Relaxed point defects in Ga2MgSiN4 (Pmn21)

Each is one defect in a periodic cell, named by the atoms that it adds and removes. Nearby atoms may have rearranged, and its site needn't be the most stable one. Unless it was free, the lattice is the bulk crystal's, which may come from another functional.

B in place of one Si atom (BGa16Mg8N32Si7, charge -1), loosely relaxed in r2SCAN:
64
Lattice="6.4035 5.387 -5.0908 6.4035 -5.387 -5.0908 -6.4035 5.387 -5.0908" pbc="T T T"
N 6.403 4.782 -13.167
Mg 3.25 6.25 -12.762
Ga 4.846 3.675 -12.727
Ga 7.96 3.675 -12.727
N 6.403 1.06 -10.969
N 1.769 3.604 -10.773
N 4.621 3.627 -10.772
N 8.185 3.627 -10.772
N 1.767 9.02 -10.776
N 3.193 0.732 -10.66
N 9.613 0.731 -10.659
N 3.192 6.11 -10.658
Mg 6.403 4.567 -10.291
Ga 4.785 1.784 -10.179
Ga 8.021 1.784 -10.179
Si 3.191 4.42 -10.17
Ga 1.612 7.173 -10.175
Mg 0 9.946 -10.161
Ga 1.572 1.757 -10.12
N 3.207 -1.056 -8.43
N 9.601 -1.055 -8.431
N 3.183 4.313 -8.425
N -1.327 1.708 -8.186
N 1.326 1.707 -8.185
N 4.97 1.756 -8.225
N 7.837 1.756 -8.225
N 6.403 4.655 -8.159
N -1.421 7.183 -8.224
N 1.42 7.182 -8.224
N 6.404 -0.735 -8.116
N -0.001 4.675 -8.119
Mg 3.154 0.864 -7.671
Mg 3.197 6.251 -7.678
Ga 4.807 -1.796 -7.636
Ga 8 -1.795 -7.636
B -0.001 0.976 -7.62
Si 6.403 0.953 -7.624
Ga -1.56 3.553 -7.638
Ga 1.559 3.553 -7.639
Ga 4.815 3.612 -7.64
Ga 7.991 3.613 -7.64
Si 0 6.36 -7.624
N 0.001 1.069 -6.011
N 6.404 -4.339 -5.909
N 6.403 1.056 -5.879
N 4.635 -1.783 -5.681
N -1.777 3.626 -5.687
N 1.777 3.626 -5.689
N 4.637 3.632 -5.685
N 3.211 0.721 -5.567
Si 3.212 -0.968 -5.079
Mg 6.404 -0.866 -5.125
Ga -1.572 1.758 -5.144
Ga 1.572 1.759 -5.144
Ga 4.79 1.785 -5.084
Si -3.199 4.429 -5.082
Si 3.199 4.429 -5.083
Mg 0 4.522 -5.129
Ga 4.831 -3.631 -5.03
N 3.22 -1.074 -3.334
N -1.423 1.752 -3.171
N 1.422 1.752 -3.171
Mg 3.206 0.864 -2.587
Si 0 0.95 -2.555

B in place of one Si atom (BGa16Mg8N32Si7, charge +1), loosely relaxed in r2SCAN:
64
Lattice="6.4035 5.387 -5.0908 6.4035 -5.387 -5.0908 -6.4035 5.387 -5.0908" pbc="T T T"
N 6.405 4.738 -13.119
Ga 4.827 3.634 -12.696
Ga 7.983 3.634 -12.696
N 6.404 1.065 -10.96
N 1.755 3.607 -10.782
N 4.61 3.61 -10.758
N 8.2 3.609 -10.758
N 1.768 9.013 -10.767
N 3.203 6.097 -10.668
N 3.166 0.74 -10.6
N 9.642 0.739 -10.604
Mg 6.405 4.498 -10.252
Ga 1.534 1.767 -10.231
Ga 4.79 1.781 -10.165
Ga 8.02 1.78 -10.166
Si 3.185 4.399 -10.168
Ga 1.611 7.17 -10.166
Mg 0.001 9.92 -10.144
N 3.203 -1.064 -8.419
N 9.607 -1.062 -8.419
N 3.157 4.27 -8.416
N -0.791 1.892 -8.324
N 0.779 1.892 -8.323
N 4.982 1.759 -8.22
N 7.834 1.758 -8.22
N 6.405 4.629 -8.163
N -1.434 7.181 -8.216
N 1.436 7.181 -8.217
N 6.405 -0.735 -8.109
N 0.001 4.737 -8.129
Mg 3.2 6.238 -7.663
Ga 4.822 -1.81 -7.644
Ga 7.988 -1.808 -7.644
Mg 3.301 0.791 -7.638
Mg 9.525 0.797 -7.64
Si 6.408 0.951 -7.611
Ga 4.819 3.605 -7.625
Ga 7.991 3.605 -7.625
Ga -1.51 3.659 -7.613
Ga 1.51 3.657 -7.613
Si 0.001 6.396 -7.614
B 0.003 0.783 -7.469
N 6.405 -4.388 -5.951
N 0.002 1 -5.959
N 6.405 1.064 -5.873
N 4.65 -1.78 -5.691
N -1.775 3.617 -5.69
N 1.778 3.615 -5.69
N 4.639 3.625 -5.676
N 3.204 0.711 -5.578
Ga 4.87 -3.621 -5.143
Si 3.221 -0.987 -5.077
Mg 6.405 -0.843 -5.133
Ga -1.579 1.746 -5.124
Ga 1.582 1.746 -5.124
Ga 4.796 1.783 -5.074
Si -3.212 4.416 -5.069
Si 3.215 4.416 -5.07
Mg 0.001 4.533 -5.104
N 3.247 -1.113 -3.325
N -1.426 1.737 -3.175
N 1.428 1.738 -3.175
Si 0.001 0.92 -2.588
Mg 3.205 0.853 -2.57

B in place of one Si atom (BGa16Mg8N32Si7, charge +3), loosely relaxed in r2SCAN:
64
Lattice="6.4035 5.387 -5.0908 6.4035 -5.387 -5.0908 -6.4035 5.387 -5.0908" pbc="T T T"
N 6.306 4.691 -13.276
Ga 4.749 3.581 -12.734
Ga 7.971 3.639 -12.749
N 6.405 1.065 -10.986
Ga 1.684 1.776 -10.766
N 4.621 3.627 -10.788
N 1.757 3.654 -10.788
N 8.171 3.659 -10.811
N 1.782 9.014 -10.803
N 3.24 0.721 -10.683
N 9.601 0.747 -10.714
N 3.212 6.101 -10.677
Ga 4.814 1.784 -10.167
Ga 8.012 1.793 -10.207
Si 3.197 4.419 -10.184
Mg 6.4 4.441 -10.204
Ga 1.607 7.175 -10.195
N 3.18 -1.026 -8.447
N 9.594 -1.032 -8.441
N 3.186 4.298 -8.431
N -1.384 1.665 -8.315
N 7.814 1.769 -8.266
N -1.406 7.16 -8.252
N 4.953 1.772 -8.226
N 6.412 4.662 -8.163
N 1.429 7.173 -8.249
N 6.375 -0.709 -8.141
N -0.004 4.655 -8.124
B -0.376 0.706 -7.964
Ga 4.804 -1.759 -7.659
Ga 7.968 -1.667 -7.661
Mg 9.577 0.879 -7.694
Ga -1.557 3.535 -7.66
Ga 8.007 3.593 -7.655
Mg -3.087 6.148 -7.719
Mg 3.221 6.3 -7.706
Mg 3.234 0.835 -7.588
Si 6.398 0.973 -7.641
Ga 4.823 3.607 -7.631
Si 0.008 6.378 -7.63
Ga 1.612 3.884 -7.508
N 0.646 1.236 -7.044
N 6.381 -4.357 -5.917
N 6.428 1.056 -5.902
N 0.263 1.239 -5.825
N 4.633 -1.772 -5.721
N -1.762 3.596 -5.718
N 4.631 3.636 -5.7
N 1.793 3.651 -5.637
N 3.257 0.736 -5.517
Ga 4.775 -3.608 -5.165
Mg 6.411 4.51 -5.181
Si 3.217 -0.978 -5.092
Mg 6.386 -0.853 -5.138
Ga -1.68 1.788 -5.095
Ga 4.86 1.799 -5.1
Si -3.206 4.415 -5.098
Si 3.242 4.478 -5.083
Mg -0.024 4.551 -5.116
Ga 1.854 1.878 -4.882
N 3.239 -1.138 -3.359
N -1.39 1.776 -3.199
N 1.495 1.775 -2.984
Si -0.011 0.939 -2.57

B in place of one Si atom (BGa16Mg8N32Si7, atomic moments summing to 0.7 μB), loosely relaxed in r2SCAN:
64
Lattice="6.4035 5.387 -5.0908 6.4035 -5.387 -5.0908 -6.4035 5.387 -5.0908" pbc="T T T"
N 6.406 4.772 -13.15
Ga 4.842 3.661 -12.72
Ga 7.97 3.662 -12.721
N 6.406 1.064 -10.972
N 1.768 3.61 -10.777
N 4.621 3.624 -10.772
N 8.193 3.623 -10.772
N 1.769 9.023 -10.777
N 3.203 6.111 -10.676
N 3.191 0.736 -10.65
N 9.622 0.737 -10.648
Mg 6.406 4.547 -10.282
Ga 1.576 1.763 -10.179
Ga 4.792 1.787 -10.18
Ga 8.02 1.787 -10.179
Si 3.195 4.42 -10.176
Ga 1.615 7.175 -10.181
Mg 0.003 9.938 -10.155
N 3.204 -1.045 -8.429
N 9.609 -1.046 -8.429
N 3.182 4.31 -8.427
N -1.211 1.749 -8.222
N 1.223 1.749 -8.222
N 4.97 1.762 -8.227
N 7.841 1.762 -8.228
N 6.406 4.658 -8.163
N -1.421 7.181 -8.229
N 1.428 7.182 -8.229
N 6.406 -0.727 -8.116
N 0.003 4.686 -8.125
Mg 3.174 0.861 -7.678
Mg 9.634 0.86 -7.68
Mg 3.2 6.255 -7.677
Ga 4.814 -1.787 -7.642
Ga 7.999 -1.788 -7.643
B 0.002 0.908 -7.565
Si 6.406 0.959 -7.622
Ga -1.551 3.604 -7.623
Ga 1.558 3.604 -7.625
Ga 4.822 3.618 -7.639
Ga 7.989 3.617 -7.639
Si 0.004 6.373 -7.627
N 0.002 1.052 -5.994
N 6.406 -4.349 -5.918
N 6.406 1.063 -5.882
N 4.642 -1.777 -5.685
N -1.775 3.626 -5.688
N 1.781 3.627 -5.689
N 4.641 3.636 -5.687
N 3.206 0.724 -5.584
Ga 4.834 -3.624 -5.088
Si 3.215 -0.968 -5.084
Mg 6.406 -0.853 -5.134
Ga -1.573 1.759 -5.132
Ga 1.577 1.76 -5.133
Ga 4.793 1.788 -5.09
Si -3.203 4.428 -5.081
Si 3.209 4.428 -5.081
Mg 0.003 4.531 -5.121
N 3.228 -1.079 -3.335
N -1.422 1.756 -3.17
N 1.428 1.756 -3.171
Si 0.003 0.95 -2.566
Mg 3.209 0.868 -2.588

B in place of one Si atom (BGa16Mg8N32Si7, charge +2, atomic moments summing to 0.7 μB), loosely relaxed in r2SCAN:
64
Lattice="6.4035 5.387 -5.0908 6.4035 -5.387 -5.0908 -6.4035 5.387 -5.0908" pbc="T T T"
N 6.314 4.725 -13.23
Ga 4.772 3.599 -12.73
Ga 7.959 3.648 -12.744
N 6.406 1.063 -10.98
Ga 1.677 1.775 -10.797
N 4.628 3.631 -10.778
N 1.755 3.654 -10.804
N 8.179 3.653 -10.807
N 1.77 9.02 -10.799
N 3.237 0.727 -10.689
N 9.602 0.747 -10.714
N 3.232 6.099 -10.648
Mg 6.419 4.552 -10.291
Ga 4.819 1.792 -10.162
Ga 8.012 1.794 -10.203
Si 3.194 4.405 -10.168
Ga 1.618 7.174 -10.189
N 3.172 -1.014 -8.444
N 9.605 -1.032 -8.433
N 3.135 4.229 -8.417
N -1.397 1.658 -8.298
N 7.814 1.758 -8.255
N 4.942 1.755 -8.216
N 6.398 4.66 -8.192
N -1.396 7.159 -8.241
N 1.428 7.175 -8.245
N 6.367 -0.716 -8.142
N 0 4.635 -8.108
B -0.29 0.772 -7.953
Ga 4.791 -1.767 -7.661
Ga 7.971 -1.667 -7.678
Mg 9.59 0.871 -7.674
Ga -1.563 3.527 -7.662
Ga 7.987 3.594 -7.66
Mg 3.194 6.24 -7.72
Mg 3.183 0.851 -7.572
Si 6.391 0.964 -7.635
Ga 4.814 3.6 -7.64
Si 0.018 6.356 -7.625
Ga 1.544 3.655 -7.488
N 0.778 1.476 -7.176
N 6.371 -4.369 -5.916
N 6.432 1.049 -5.894
N 0.285 1.252 -5.89
N 4.636 -1.775 -5.716
N -1.775 3.613 -5.717
N 4.635 3.636 -5.697
N 1.795 3.662 -5.595
N 3.259 0.737 -5.495
Ga 4.77 -3.615 -5.146
Si 3.218 -0.979 -5.089
Mg 6.392 -0.859 -5.121
Ga -1.612 1.799 -5.133
Ga 4.86 1.799 -5.092
Si -3.211 4.422 -5.098
Mg -0.021 4.549 -5.124
Si 3.237 4.477 -5.08
Mg 6.401 4.513 -5.137
Ga 1.809 1.867 -4.893
N 3.227 -1.141 -3.355
N -1.404 1.765 -3.207
N 1.485 1.764 -2.976
Mg 3.321 0.763 -2.64
Si -0.027 0.929 -2.572
